Crystal record: La2Al4Si4ON (P4/mmm)

La2Al4Si4ON was built from LaRh2Si2N (I4/mmm; itself a constructed crystal) by making a 1 + 1 superlattice of N and O (001) planes (on the ordered crystal's own axes), then replacing Rh by Al.

Method
VASP relaxed the cell in PBEsol, with PBE PAW potentials (N, O, Al, Si, La), a 520 eV cutoff, Gaussian smearing of 0.1 eV. A copy was also relaxed with the machine-learned potential MACE-MPA-0 and r2SCAN (VASP).

Computing times, on virtual CPUs of a shared Intel Xeon server
Method | k-points | One run
PBEsol (VASP) | 8×8×3 | 5 min on 1 CPU
MS1 (VASP) | 8×8×3 | 7.6 min on 1 CPU
r2SCAN (VASP) | 8×8×3 | 2.2 min on 4 CPUs
MACE-MPA-0 | n/a | under 1 s on 1 CPU
One run is the wall time to compute the 12-atom cell from scratch, at fixed geometry with those k-points, plus any analysis of its bands, orbitals and charges, which differs between methods.

A machine-learned potential finds that this structure, once disturbed, distorts and gains at least 90 meV per atom. The density of states is a broadened average over interpolated bands, and can be 20% or more from the value at the Fermi level itself.

Structure
data_La2Al4Si4ON
_symmetry_space_group_name_H-M 'P4/mmm'
_symmetry_Int_Tables_number 123
_cell_length_a 3.928
_cell_length_b 3.928
_cell_length_c 13.512
_cell_angle_alpha 90
_cell_angle_beta 90
_cell_angle_gamma 90
loop_
_atom_site_label
_atom_site_fract_x
_atom_site_fract_y
_atom_site_fract_z
O1 0.5 0.5 0
N1 0 0 0.5
Si1 0 0 0.3706
Si2 0.5 0.5 0.1361
Al1 0 0.5 0.2521
La1 0 0 0
La2 0.5 0.5 0.5

Properties
Property | PBEsol | MACE-MPA-0 | r2SCAN
Formation energy (eV/atom) | −0.553 | −0.671 | −0.562
Volume per atom (Å³) | 17.37 | 16.52 | 17.66
Bulk modulus (GPa) | n/a | 121 | n/a
Density of states within 0.4 eV of E_F (states/eV per atom) | 0.46 | n/a | 0.52

It has no band gap in PBEsol.

Stability
At 0 K, MACE-MPA-0 finds it unstable, with imaginary vibration at the zone centre (down to 56i cm⁻¹).